Relaxed structures: Fm-3m Au(111) on Fd-3m Si(111)

12 cells of Au(111) on 7 of Si(111), with [1-21] along [2-31]; the film is strained by +0.9% and +0.9% in the plane and −1.2% along its normal. The learned potential PET-MAD placed the film on the substrate, for up to three pairs of terminations. DFT then relaxed up to 6 Å on each side of the interface, with the rest of the substrate held and the rest of the film rigid, and the same atoms of each slab alone.

The interface (Au60H7Si112), relaxed in r2SCAN+rVV10:
179
Lattice="-1.9202 9.9774 0 -7.6806 -6.6516 0 0 0 50.4" pbc="T T F"
H -5.749 -3.32 7.234
H -7.669 0.006 7.234
H -3.829 0.006 7.234
H -9.589 3.332 7.234
H -5.749 3.332 7.234
H -1.909 3.332 7.234
H -3.829 6.657 7.234
Si -5.752 -3.322 8.728
Si -7.672 0.004 8.728
Si -3.832 0.004 8.728
Si -9.592 3.33 8.728
Si -5.752 3.33 8.728
Si -1.911 3.33 8.728
Si -3.832 6.655 8.728
Si -7.673 -2.215 9.484
Si -3.833 -2.215 9.484
Si -5.753 1.111 9.484
Si -1.913 1.111 9.484
Si -7.673 4.437 9.484
Si -3.833 4.437 9.484
Si -1.912 7.763 9.484
Si -7.671 -2.214 11.833
Si -3.831 -2.214 11.833
Si -5.751 1.112 11.833
Si -1.911 1.112 11.833
Si -7.671 4.438 11.833
Si -3.831 4.438 11.833
Si -1.911 7.764 11.833
Si -7.671 -4.431 12.612
Si -5.751 -1.106 12.612
Si -1.911 -1.106 12.612
Si -7.671 2.22 12.612
Si -3.831 2.22 12.612
Si -5.751 5.546 12.612
Si -1.91 5.546 12.612
Si -7.681 -4.434 14.959
Si -5.76 -1.109 14.959
Si -1.92 -1.109 14.959
Si -7.681 2.217 14.959
Si -3.84 2.217 14.959
Si -5.76 5.543 14.959
Si -1.92 5.543 14.959
Si -5.76 -3.326 15.743
Si -7.681 0 15.743
Si -3.84 0 15.743
Si 0 0 15.743
Si -5.76 3.326 15.743
Si -1.92 3.326 15.743
Si -3.84 6.652 15.743
Si -5.76 -3.326 18.095
Si -7.681 0 18.095
Si -3.84 0 18.095
Si 0 0 18.095
Si -5.76 3.326 18.095
Si -1.92 3.326 18.095
Si -3.84 6.652 18.095
Si -7.681 -2.217 18.879
Si -3.84 -2.217 18.879
Si -5.76 1.109 18.879
Si -1.92 1.109 18.879
Si -7.681 4.434 18.879
Si -3.84 4.434 18.879
Si -1.92 7.76 18.879
Si -7.681 -2.217 21.23
Si -3.84 -2.217 21.23
Si -5.76 1.109 21.23
Si -1.92 1.109 21.23
Si -7.681 4.434 21.23
Si -3.84 4.434 21.23
Si -1.92 7.76 21.23
Si -7.681 -4.434 22.014
Si -5.76 -1.109 22.014
Si -1.92 -1.109 22.014
Si -7.681 2.217 22.014
Si -3.84 2.217 22.014
Si -5.76 5.543 22.014
Si -1.92 5.543 22.014
Si -7.681 -4.434 24.366
Si -5.76 -1.109 24.366
Si -1.92 -1.109 24.366
Si -7.681 2.217 24.366
Si -3.84 2.217 24.366
Si -5.76 5.543 24.366
Si -1.92 5.543 24.366
Si -5.76 -3.326 25.15
Si -7.681 0 25.15
Si -3.84 0 25.15
Si 0 0 25.15
Si -5.76 3.326 25.15
Si -1.92 3.326 25.15
Si -3.84 6.652 25.15
Si -5.767 -3.332 27.506
Si -7.687 -0.002 27.497
Si -3.86 -0.01 27.504
Si -9.595 3.317 27.506
Si -5.764 3.324 27.507
Si -1.926 3.335 27.503
Si -3.848 6.65 27.508
Si -1.927 1.104 28.233
Si -7.68 -2.212 28.287
Si -3.851 -2.229 28.297
Si -5.778 1.108 28.293
Si -7.677 4.432 28.301
Si -3.849 4.436 28.299
Si -1.922 7.747 28.292
Si -1.926 1.101 30.565
Si -7.679 -2.211 30.657
Si -3.847 -2.248 30.667
Si -5.786 1.105 30.665
Si -7.669 4.443 30.673
Si -3.865 4.437 30.67
Si -1.92 7.743 30.665
Si -7.706 -4.442 31.392
Si -1.925 -1.1 31.392
Si -3.832 2.195 31.391
Si -5.753 -1.103 31.488
Si -7.71 2.224 31.501
Si -1.922 5.517 31.489
Si -5.762 5.535 31.583
Au -7.265 -1.67 33.607
Au -6.496 1.219 33.624
Au -1.681 7.081 33.605
Au -5.441 -3.925 33.713
Au -4.591 -0.944 33.698
Au -1.746 -0.642 33.735
Au -3.582 1.817 33.739
Au -0.534 2.137 33.731
Au -8.443 3.179 33.707
Au -5.459 3.975 33.715
Au -2.424 4.409 33.681
Au -4.609 6.666 33.692
Au -7.041 -3.292 36.066
Au -4.203 -2.732 36.099
Au -6.13 -0.48 36.073
Au -3.258 0.046 36.059
Au -0.386 0.519 36.054
Au -8.085 1.639 36.076
Au -5.19 2.264 36.064
Au -2.229 2.78 36.052
Au -7.115 4.429 36.09
Au -4.16 4.978 36.089
Au -1.271 5.535 36.068
Au -3.249 7.712 36.065
Au -6.757 -4.977 38.402
Au -5.797 -2.206 38.402
Au -2.917 -1.652 38.402
Au -7.717 0.011 38.402
Au -4.837 0.566 38.402
Au -1.957 1.12 38.402
Au -6.757 2.783 38.402
Au -3.877 3.337 38.402
Au -0.997 3.892 38.402
Au -5.797 5.554 38.402
Au -2.917 6.109 38.402
Au -1.957 8.88 38.402
Au -5.472 -3.87 40.741
Au -7.393 -1.653 40.741
Au -4.512 -1.098 40.741
Au -1.632 -0.544 40.741
Au -6.432 1.119 40.741
Au -3.552 1.673 40.741
Au -0.672 2.227 40.741
Au -8.353 3.336 40.741
Au -5.472 3.89 40.741
Au -2.592 4.444 40.741
Au -4.512 6.662 40.741
Au -1.632 7.216 40.741
Au -7.073 -3.317 43.133
Au -4.193 -2.763 43.133
Au -6.113 -0.545 43.133
Au -3.233 0.009 43.133
Au -0.352 0.563 43.133
Au -8.033 1.672 43.133
Au -5.153 2.226 43.133
Au -2.273 2.78 43.133
Au -7.073 4.443 43.133
Au -4.193 4.998 43.133
Au -1.313 5.552 43.133
Au -3.233 7.769 43.133

The strained slab of Fm-3m Au(111) alone (Au60), relaxed in r2SCAN+rVV10:
60
Lattice="-1.9202 9.9774 0 -7.6806 -6.6516 0 0 0 23.04" pbc="T T F"
Au -5.509 -3.864 6.84
Au -7.428 -1.646 6.84
Au -4.55 -1.091 6.84
Au -1.669 -0.537 6.84
Au -6.469 1.126 6.84
Au -3.588 1.68 6.84
Au -0.708 2.233 6.84
Au -8.389 3.341 6.839
Au -5.508 3.897 6.841
Au -2.627 4.452 6.84
Au -4.549 6.669 6.841
Au -1.668 7.223 6.84
Au -7.097 -3.309 9.206
Au -4.217 -2.756 9.206
Au -6.137 -0.538 9.207
Au -3.256 0.016 9.206
Au -0.376 0.571 9.206
Au -8.057 1.679 9.207
Au -5.177 2.233 9.206
Au -2.297 2.787 9.206
Au -7.097 4.45 9.206
Au -4.217 5.005 9.206
Au -1.337 5.559 9.207
Au -3.256 7.777 9.206
Au -6.761 -4.974 11.524
Au -5.801 -2.203 11.524
Au -2.921 -1.649 11.524
Au -7.721 0.014 11.524
Au -4.841 0.569 11.524
Au -1.961 1.123 11.524
Au -6.761 2.786 11.524
Au -3.881 3.34 11.524
Au -1.001 3.894 11.524
Au -5.801 5.557 11.524
Au -2.921 6.112 11.524
Au -1.961 8.883 11.524
Au -5.477 -3.867 13.863
Au -7.397 -1.65 13.863
Au -4.517 -1.095 13.863
Au -1.636 -0.541 13.863
Au -6.437 1.122 13.863
Au -3.557 1.676 13.863
Au -0.676 2.23 13.863
Au -8.357 3.339 13.863
Au -5.477 3.893 13.863
Au -2.596 4.447 13.863
Au -4.517 6.665 13.863
Au -1.636 7.219 13.863
Au -7.077 -3.314 16.255
Au -4.197 -2.76 16.255
Au -6.117 -0.543 16.255
Au -3.237 0.012 16.255
Au -0.357 0.566 16.255
Au -8.037 1.675 16.255
Au -5.157 2.229 16.255
Au -2.277 2.783 16.255
Au -7.077 4.446 16.255
Au -4.197 5 16.255
Au -1.317 5.555 16.255
Au -3.237 7.772 16.255
